Relaxed structures: P-62m Pd2Si(11-21) on Imm2 Cu2GeTe3(121)

1 cell of Pd2Si(11-21) on 1 of Cu2GeTe3(121), with [2-1-1-3] along [1-11]; the film is strained by −0.6% and −1.3% in the plane and +1.3% along its normal. The learned potential PET-MAD placed the film on the substrate, for up to three pairs of terminations. DFT then relaxed up to 6 Å on each side of the interface, with the rest of the substrate held and the rest of the film rigid, and the same atoms of each slab alone.

The interface (8 Cu, 4 Ge, 30 Pd, 15 Si and 12 Te atoms), relaxed in r2SCAN+rVV10:
69
Lattice="7.2717 0 0 -1.1228 7.1905 0 0 0 38.4" pbc="T T F"
Te 2.93 6.664 7.603
Cu 0.718 7.133 8.466
Te 5.146 3.407 8.632
Cu 3.005 4.609 9.112
Ge 4.988 0.986 9.49
Te 0.079 0.035 10.115
Cu 6.057 4.715 10.597
Te 1.266 3.974 10.819
Cu 1.321 1.593 11.71
Te 3.718 0.776 11.911
Ge 2.569 5.351 12.6
Te 5.044 4.589 12.932
Cu 4.93 2.176 13.726
Te 0.066 1.325 13.921
Cu 6.062 6.099 14.664
Te 1.215 5.347 14.907
Ge 1.341 2.748 15.708
Te 3.852 2.105 16.092
Cu 2.645 6.803 16.401
Te 4.845 5.698 16.852
Te -0.023 2.735 18.034
Cu 4.663 3.478 18.19
Ge 7.142 0.114 18.518
Te 1.347 6.481 18.586
Si 3.411 2.955 20.127
Pd 1.097 2.315 20.549
Pd 4.843 4.884 20.464
Si 5.741 0.067 20.581
Pd 3.413 0.596 20.723
Pd 2.069 4.937 20.707
Pd -0.298 6.643 20.841
Pd 5.51 2.349 21.271
Si -0.196 4.269 21.299
Si 1.662 0.956 22.571
Si 3.33 5.711 22.562
Pd 3.151 3.193 22.701
Pd 6.539 0.345 22.936
Pd 0.392 2.905 23.213
Pd 5.46 4.779 23.161
Pd 0.88 5.656 23.253
Pd 3.792 0.583 23.596
Si 5.335 2.439 23.731
Si 1.675 3.827 25.004
Si 6.141 6.189 25.006
Pd 1.459 1.196 25.135
Pd 3.619 5.595 25.146
Pd 5.958 0.927 25.562
Pd 3.744 2.822 25.566
Pd 6.431 3.716 25.625
Si 3.65 0.469 26.114
Pd 0.935 5.806 26.092
Si 0.038 1.914 27.285
Si 4.509 4.307 27.285
Pd 2.026 3.664 27.612
Pd 5.931 6.555 27.618
Pd 2.114 0.915 27.913
Pd 3.202 6.203 27.911
Pd 4.799 1.803 28.012
Pd 6.594 3.915 28.372
Si 0.882 5.74 28.591
Pd 0.174 1.613 29.789
Pd 4.193 4.393 29.789
Si 2.707 2.226 29.865
Si 4.407 6.997 29.86
Pd 1.963 6.998 30.311
Pd 1.405 4.14 30.372
Pd -0.776 6.007 30.375
Pd 4.854 1.875 30.828
Si 6.371 3.648 30.783

The slab of Imm2 Cu2GeTe3(121) alone (8 Cu, 4 Ge and 12 Te atoms), relaxed in r2SCAN+rVV10:
24
Lattice="7.2717 0 0 -1.1228 7.1905 0 0 0 25.6" pbc="T T F"
Te 2.93 6.664 7.101
Cu 0.718 7.133 7.963
Te 5.146 3.407 8.13
Cu 3.005 4.609 8.61
Ge 4.988 0.986 8.987
Te 0.079 0.035 9.613
Cu 6.057 4.715 10.095
Te 1.266 3.974 10.316
Cu 1.321 1.593 11.207
Te 3.718 0.776 11.409
Ge 2.569 5.351 12.097
Te 5.044 4.589 12.43
Cu 4.942 2.158 13.19
Te 0.048 1.269 13.415
Te 1.144 5.266 14.34
Cu 5.946 6.102 14.42
Ge 1.361 2.742 15.109
Te 3.737 1.707 15.418
Cu 2.171 6.56 16.264
Te 4.52 5.561 16.501
Cu 5.286 3.195 16.638
Ge -0.779 7.135 16.938
Te 0.266 2.746 17.547
Te 0.891 5.706 18.274

The strained slab of P-62m Pd2Si(11-21) alone (30 Pd and 15 Si atoms), relaxed in r2SCAN+rVV10:
45
Lattice="7.2717 0 0 -1.1228 7.1905 0 0 0 24" pbc="T T F"
Si 5.936 0.218 6.813
Pd 0.733 2.065 6.809
Si 3.05 2.696 6.811
Pd 4.552 5.019 6.809
Pd 3.48 0.275 7.105
Pd 1.831 4.662 7.184
Pd -0.327 6.509 7.182
Si -0.458 4.17 7.301
Pd 5.27 2.363 7.609
Si 1.703 0.973 8.771
Si 3.322 5.814 8.77
Pd 6.561 0.415 9.258
Pd 3.146 3.339 9.259
Pd 0.39 2.977 9.433
Pd 5.503 4.826 9.435
Pd 0.892 5.75 9.63
Pd 3.811 0.658 9.938
Si 5.376 2.491 10.084
Si 1.663 3.838 11.295
Si 6.153 6.217 11.294
Pd 1.451 1.226 11.413
Pd 3.608 5.603 11.414
Pd 5.966 0.939 11.893
Pd 3.753 2.834 11.897
Pd 6.439 3.728 11.956
Si 3.659 0.48 12.445
Pd 0.943 5.817 12.423
Si 0.046 1.926 13.616
Si 4.517 4.319 13.616
Pd 2.034 3.676 13.942
Pd 5.939 6.566 13.949
Pd 2.122 0.926 14.244
Pd 3.21 6.215 14.242
Pd 4.807 1.815 14.343
Pd 6.602 3.926 14.703
Si 0.89 5.752 14.921
Pd 0.182 1.625 16.12
Pd 4.201 4.405 16.12
Si 2.715 2.237 16.196
Si 4.415 7.008 16.191
Pd 1.971 7.01 16.642
Pd 1.414 4.152 16.703
Pd -0.768 6.019 16.706
Si 6.379 3.66 17.114
Pd 4.863 1.886 17.159
